Relaxed structures from a DFT study of anatase TiO2 with 1 Nd for Ti and 1 interstitial H in 8 formula units; lowest arrangement found, stress-free

They can include metastable forms, forms that only their symmetry keeps from distorting, and reference structures, such as a clean host or a free molecule. Many lattices were held, and may come from another functional. Learned potentials proposed many of the starting structures, and made any amorphous part.

A crystal, started in the anatase structure (1 H, 1 Nd, 16 O and 7 Ti atoms), loosely relaxed in PBEsol with the lattice free:
25
Lattice="3.7845 3.7402 -0.0441 3.7901 -3.7454 -0.0674 0.1393 -0.026 -10.3033" pbc="T T T"
O 4.155 -1.918 -10.15
O 4.304 1.82 -10.05
O 7.274 -0.186 -8.698
O 3.484 0.069 -8.655
Ti 3.8 1.81 -8.091
Nd 3.789 -1.923 -7.758
O 2.236 1.823 -6.954
O 5.309 1.824 -7.045
O 3.804 -1.413 -5.406
H 3.813 -0.421 -5.231
Ti 2.095 1.86 -5.019
Ti 5.552 1.859 -5.007
O 3.826 1.309 -4.928
O 1.582 -0.035 -4.661
O 6.068 -0.041 -4.728
O 5.654 -1.898 -3.099
O 2.044 -1.894 -3.04
Ti 5.771 -0.051 -2.657
Ti 1.94 -0.016 -2.599
O 3.861 0.033 -2.257
O 3.859 3.618 -2.192
O 5.788 -0.056 -0.736
O 2.001 0.033 -0.681
Ti 3.883 -0.025 -0.261
Ti 0.096 -0.009 -0.177

A crystal, started in the anatase structure (1 H, 1 Nd, 16 O and 7 Ti atoms), relaxed in PBEsol with the lattice free:
25
Lattice="3.7462 3.752 -0.0621 3.7529 -3.7588 -0.0512 0.1424 0.013 -10.3607" pbc="T T T"
Ti 3.977 -0.051 -10.102
O 4.292 -1.798 -9.542
O 4.291 1.692 -9.533
O 3.444 -0.053 -8.146
O 7.371 -0.059 -8.086
Ti 3.745 -1.929 -7.653
Ti 3.74 1.829 -7.636
O 5.606 -1.893 -7.185
O 5.603 1.759 -7.188
O 3.762 -1.764 -5.666
O 3.758 1.75 -5.621
Ti 5.627 -1.889 -5.252
Ti 5.661 1.827 -5.264
O 1.759 -0.033 -4.753
O 5.787 -0.032 -4.812
O 5.373 -1.869 -3.196
O 2.257 -1.872 -3.145
O 3.808 0.555 -2.926
Ti 1.938 -0.099 -2.826
Ti 5.696 -0.102 -2.809
H 3.81 1.535 -2.773
O 3.828 3.428 -2.419
O 5.381 -0.071 -0.894
O 2.345 -0.07 -0.803
Nd 0.108 -0.07 -0.005

A crystal, started in the anatase structure (1 H, 1 Nd, 16 O and 7 Ti atoms), relaxed in r2SCAN+rVV10 with the lattice free:
25
Lattice="3.7449 3.7441 -0.0649 3.7501 -3.7498 -0.0737 0.1768 -0.0142 -10.3936" pbc="T T T"
Nd 0.313 -0.061 -10.393
Ti 4.031 -0.057 -10.149
O 4.356 -1.794 -9.572
O 4.352 1.674 -9.559
O 3.413 -0.063 -8.201
O 7.377 -0.07 -8.134
Ti 3.748 -1.927 -7.691
Ti 3.745 1.808 -7.663
O 5.607 -1.889 -7.219
O 5.606 1.725 -7.214
O 3.768 -1.74 -5.704
O 3.766 1.705 -5.651
Ti 5.633 -1.9 -5.292
Ti 5.671 1.805 -5.293
O 1.74 -0.049 -4.773
O 5.829 -0.049 -4.843
O 2.276 -1.886 -3.168
O 5.374 -1.882 -3.227
O 3.82 0.516 -2.982
Ti 1.941 -0.117 -2.843
Ti 5.713 -0.119 -2.837
H 3.823 1.474 -2.794
O 3.843 3.391 -2.419
O 5.392 -0.053 -0.922
O 2.373 -0.053 -0.829

A crystal, started in the anatase structure (1 H, 1 Nd, 16 O and 7 Ti atoms), relaxed in LDA with the lattice free:
25
Lattice="3.7017 3.7006 -0.0673 3.711 -3.7101 -0.0679 0.1717 -0.0031 -10.3156" pbc="T T T"
Ti 3.983 -0.068 -10.067
O 4.323 -1.79 -9.5
O 4.328 1.647 -9.482
O 3.367 -0.073 -8.154
O 7.271 -0.083 -8.095
Ti 3.701 -1.92 -7.639
Ti 3.698 1.779 -7.613
O 5.544 -1.898 -7.165
O 5.542 1.697 -7.16
O 3.726 -1.72 -5.67
O 3.722 1.71 -5.614
Ti 5.571 -1.881 -5.244
Ti 5.607 1.793 -5.247
O 5.743 -0.044 -4.799
O 1.737 -0.042 -4.732
O 5.288 -1.858 -3.2
O 2.279 -1.857 -3.143
O 3.778 0.586 -2.929
Ti 1.939 -0.093 -2.809
Ti 5.634 -0.098 -2.813
H 3.783 1.573 -2.749
O 3.797 3.326 -2.412
O 5.332 -0.068 -0.913
O 2.339 -0.064 -0.825
Nd 0.128 -0.073 -0.006
